Relaxed structures: P-3m1 Sm2O2Se(01-11) on Fd-3m Ge(100)

2 cells of Sm2O2Se(01-11) on 4 of Ge(100), with [2-1-10] along [011]; the film is strained by +3.6% and +1.9% in the plane and −1.3% along its normal. The learned potential PET-MAD placed the film on the substrate, for up to three pairs of terminations. DFT then relaxed up to 6 Å on each side of the interface, with the rest of the substrate held and the rest of the film rigid, and the same atoms of each slab alone.

The interface (64 Ge, 8 H, 24 O, 12 Se and 24 Sm atoms), relaxed in r2SCAN+rVV10:
132
Lattice="4.0008 0 0 0 16.0032 0 0 0 53.76" pbc="T T F"
H 1.194 2.016 6.989
H 2.812 2.007 6.994
H 1.194 6.016 6.989
H 2.812 6.008 6.994
H 1.194 10.017 6.989
H 2.812 10.009 6.994
H 1.194 14.018 6.989
H 2.812 14.01 6.994
Ge 0.005 2.009 7.933
Ge 0.005 6.01 7.933
Ge 0.005 10.011 7.933
Ge 0.005 14.011 7.933
Ge 0.003 0.008 9.311
Ge 0.003 4.009 9.311
Ge 0.003 8.01 9.311
Ge 0.003 12.011 9.311
Ge 2.004 0.005 10.72
Ge 2.004 4.005 10.72
Ge 2.004 8.006 10.72
Ge 2.004 12.007 10.72
Ge 2.001 2.005 12.141
Ge 2.001 6.005 12.141
Ge 2.001 10.006 12.141
Ge 2.001 14.007 12.141
Ge 0 2 13.557
Ge 0 6.001 13.557
Ge 0 10.002 13.557
Ge 0 14.003 13.557
Ge 0 0 14.972
Ge 0 4.001 14.972
Ge 0 8.002 14.972
Ge 0 12.002 14.972
Ge 2 0 16.387
Ge 2 4.001 16.387
Ge 2 8.002 16.387
Ge 2 12.002 16.387
Ge 2 2 17.801
Ge 2 6.001 17.801
Ge 2 10.002 17.801
Ge 2 14.003 17.801
Ge 0 2 19.215
Ge 0 6.001 19.215
Ge 0 10.002 19.215
Ge 0 14.003 19.215
Ge 0 0 20.63
Ge 0 4.001 20.63
Ge 0 8.002 20.63
Ge 0 12.002 20.63
Ge 2 0 22.044
Ge 2 4.001 22.044
Ge 2 8.002 22.044
Ge 2 12.002 22.044
Ge 2 2 23.459
Ge 2 6.001 23.459
Ge 2 10.002 23.459
Ge 2 14.003 23.459
Ge 0.013 2.024 24.873
Ge 3.981 5.968 24.893
Ge 3.988 10.027 24.873
Ge 0.019 13.97 24.893
Ge 0.153 0.011 26.231
Ge 3.846 8.012 26.23
Ge 3.988 3.976 26.382
Ge 0.011 11.978 26.383
Ge 1.809 7.935 27.652
Ge 2.19 15.937 27.654
Ge 1.979 4.106 27.887
Ge 2.021 12.108 27.889
Ge 2.795 1.928 28.998
Ge 1.197 9.93 28.996
Ge 1.713 6.128 29.243
Ge 2.288 14.13 29.245
Se 2.842 1.178 31.395
O 3.054 4.509 31.436
Se 1.143 9.179 31.394
O 0.926 12.512 31.433
Sm 1.041 3.672 31.639
Sm 2.939 11.675 31.638
Sm 3.071 6.667 31.9
Sm 0.909 14.668 31.897
O 1.069 5.837 32.738
O 2.912 13.838 32.737
O 0.994 3.122 33.869
O 2.987 11.124 33.868
Sm 2.991 2.151 34.52
Sm 0.989 10.153 34.52
Se 3.012 7.786 34.66
Se 0.968 15.787 34.659
Sm 1.01 5.284 34.921
Sm 2.972 13.286 34.92
O 2.999 4.219 35.606
O 0.982 12.22 35.606
O 2.99 1.652 36.813
O 0.99 9.654 36.813
Sm 0.988 0.672 37.487
Sm 2.989 8.674 37.487
Se 0.986 6.157 37.706
Se 2.987 14.159 37.706
Sm 2.993 3.634 37.925
Sm 0.992 11.636 37.925
O 0.991 2.658 38.596
O 2.991 10.659 38.596
O 0.99 0.099 39.827
O 2.99 8.101 39.827
Sm 0.988 7.121 40.501
Sm 2.989 15.123 40.501
Se 2.987 4.605 40.72
Se 0.986 12.606 40.72
Sm 0.992 2.081 40.938
Sm 2.993 10.083 40.938
O 2.991 1.105 41.61
O 0.991 9.107 41.61
O 0.989 6.546 42.752
O 2.989 14.548 42.752
Sm 2.989 5.547 43.377
Sm 0.988 13.549 43.377
Se 0.985 3.031 43.585
Se 2.986 11.033 43.585
Sm 2.99 0.622 43.846
Sm 0.99 8.624 43.846
O 2.99 7.608 44.445
O 0.99 15.609 44.445
O 2.99 4.931 45.527
O 0.99 12.932 45.527
Sm 0.988 3.979 46.201
Sm 2.989 11.981 46.201
Sm 2.991 6.983 46.579
Sm 0.991 14.985 46.579
Se 2.986 1.578 46.684
Se 0.986 9.58 46.684
O 0.991 6.046 47.04
O 2.991 14.047 47.04

The strained slab of P-3m1 Sm2O2Se(01-11) alone (24 O, 12 Se and 24 Sm atoms), relaxed in r2SCAN+rVV10:
60
Lattice="4.0008 0 0 0 16.0032 0 0 0 28.8" pbc="T T F"
O 2.986 4.644 6.282
O 0.985 12.646 6.282
Se 2.986 1.11 6.708
Se 0.986 9.112 6.708
Sm 0.986 3.655 6.786
Sm 2.986 11.656 6.786
Sm 2.986 6.743 7.171
Sm 0.986 14.745 7.171
O 0.985 5.75 7.89
O 2.986 13.752 7.89
O 0.986 3.052 9.006
O 2.986 11.054 9.006
Sm 2.986 2.009 9.652
Sm 0.986 10.01 9.652
Se 2.986 7.621 9.904
Se 0.986 15.622 9.904
Sm 0.986 5.158 10.119
Sm 2.986 13.16 10.119
O 2.986 4.093 10.778
O 0.986 12.095 10.779
O 2.986 1.524 11.997
O 0.986 9.525 11.997
Sm 0.984 0.543 12.671
Sm 2.985 8.545 12.671
Se 0.982 6.029 12.89
Se 2.983 14.03 12.89
Sm 2.989 3.506 13.108
Sm 0.988 11.507 13.108
O 0.987 2.529 13.78
O 2.987 10.531 13.78
O 2.986 7.972 15.011
O 0.986 15.974 15.011
Sm 0.984 6.992 15.685
Sm 2.985 14.994 15.685
Se 2.983 4.476 15.904
Se 0.982 12.478 15.904
Sm 0.988 1.953 16.122
Sm 2.989 9.954 16.122
O 2.987 0.976 16.794
O 0.987 8.978 16.794
O 0.985 6.417 17.936
O 2.985 14.419 17.936
Sm 2.985 5.418 18.561
Sm 0.984 13.42 18.561
Se 0.981 2.903 18.769
Se 2.982 10.904 18.769
Sm 2.986 0.494 19.03
Sm 0.986 8.495 19.03
O 2.986 7.479 19.629
O 0.986 15.481 19.629
O 2.986 4.802 20.71
O 0.986 12.804 20.71
Sm 0.984 3.85 21.384
Sm 2.985 11.852 21.384
Sm 2.987 6.855 21.762
Sm 0.987 14.856 21.762
Se 2.982 1.45 21.867
Se 0.982 9.451 21.867
O 0.987 5.917 22.224
O 2.987 13.919 22.224
